Relaxed crystal structures

NaNbO2 (P63/mmc), relaxed in r2SCAN+rVV10:
{"group": "P6_3/mmc", "cell": {"a": 2.933, "c": 11.791}, "sites": [["Na", "2a", 0, 0, 0], ["Nb", "2b", 0, 0, 0.25], ["O", "4f", "1/3", "2/3", 0.1382]]}

YNbN2 (P63/mmc), relaxed in r2SCAN+rVV10:
{"group": "P6_3/mmc", "cell": {"a": 3.181, "c": 11.041}, "sites": [["Y", "2a", 0, 0, 0], ["Nb", "2d", "1/3", "2/3", 0.75], ["N", "4f", "1/3", "2/3", 0.1321]]}

AlNbN2 (P63/mmc), relaxed in r2SCAN+rVV10:
{"group": "P6_3/mmc", "cell": {"a": 2.915, "c": 10.23}, "sites": [["Al", "2a", 0, 0, 0], ["Nb", "2d", "1/3", "2/3", 0.75], ["N", "4f", "1/3", "2/3", 0.1099]]}

ScAlNb2N4 (P-3m1), relaxed in r2SCAN+rVV10:
{"group": "P-3m1", "cell": {"a": 2.989, "c": 10.417}, "sites": [["Sc", "1a", 0, 0, 0], ["Al", "1b", 0, 0, 0.5], ["Nb", "2d", "1/3", "2/3", 0.7447], ["N", "2d", "1/3", "2/3", 0.1273], ["N", "2d", "1/3", "2/3", 0.3928]]}

MgHfNb2N4 (P-3m1), relaxed in r2SCAN:
{"group": "P-3m1", "cell": {"a": 3.07, "c": 10.553}, "sites": [["Hf", "1a", 0, 0, 0], ["Mg", "1b", 0, 0, 0.5], ["Nb", "2d", "1/3", "2/3", 0.7476], ["N", "2d", "1/3", "2/3", 0.1212], ["N", "2d", "1/3", "2/3", 0.3741]]}

Sc2NbVN4 (P-6m2), relaxed in r2SCAN+rVV10:
{"group": "P-6m2", "cell": {"a": 3.013, "c": 10.381}, "sites": [["Sc", "2g", 0, 0, 0.2567], ["Nb", "1e", "2/3", "1/3", 0], ["V", "1d", "1/3", "2/3", 0.5], ["N", "2h", "1/3", "2/3", 0.1298], ["N", "2i", "2/3", "1/3", 0.383]]}

LuNbN2 (P63/mmc), relaxed in r2SCAN+rVV10:
{"group": "P6_3/mmc", "cell": {"a": 3.138, "c": 10.851}, "sites": [["Lu", "2a", 0, 0, 0], ["Nb", "2d", "1/3", "2/3", 0.75], ["N", "4f", "1/3", "2/3", 0.1281]]}
